Relaxed structures from a DFT study of the gas-phase addition WO2Cl2 + CH3OH → WO(CH3O)(OH)Cl2

They can include metastable forms and fragments. Learned potentials proposed many of the starting structures.

A free molecule (1 C, 2 Cl, 4 H, 3 O and 1 W atoms, singlet), relaxed in ωB97X-D3(BJ):
11
pbc="F F F"
W 0.141 -0.817 0.772
C 0.538 1.254 -1.423
H -0.25 0.872 -2.094
H 1.412 1.561 -2.015
H 0.155 2.116 -0.852
O 0.928 0.235 -0.53
Cl -0.063 1.145 1.994
Cl -1.022 -1.809 -0.976
O -1.18 -1.527 1.901
H -2.113 -1.298 1.962
O 1.454 -1.731 1.26

The reactants' complex (1 C, 2 Cl, 4 H, 3 O and 1 W atoms, singlet), relaxed in ωB97X-D3(BJ):
11
pbc="F F F"
W -0.738 -0.561 -1.177
Cl -2.767 -0.35 -0.037
Cl -1.736 -1.277 -3.087
O 0.072 0.841 -1.684
O 0.409 -1.779 -0.895
C 1.186 0.532 1.129
H 1.847 -0.255 0.747
H 1.359 1.466 0.575
H 1.347 0.67 2.207
O -0.162 0.064 0.909
H -0.818 0.649 1.314
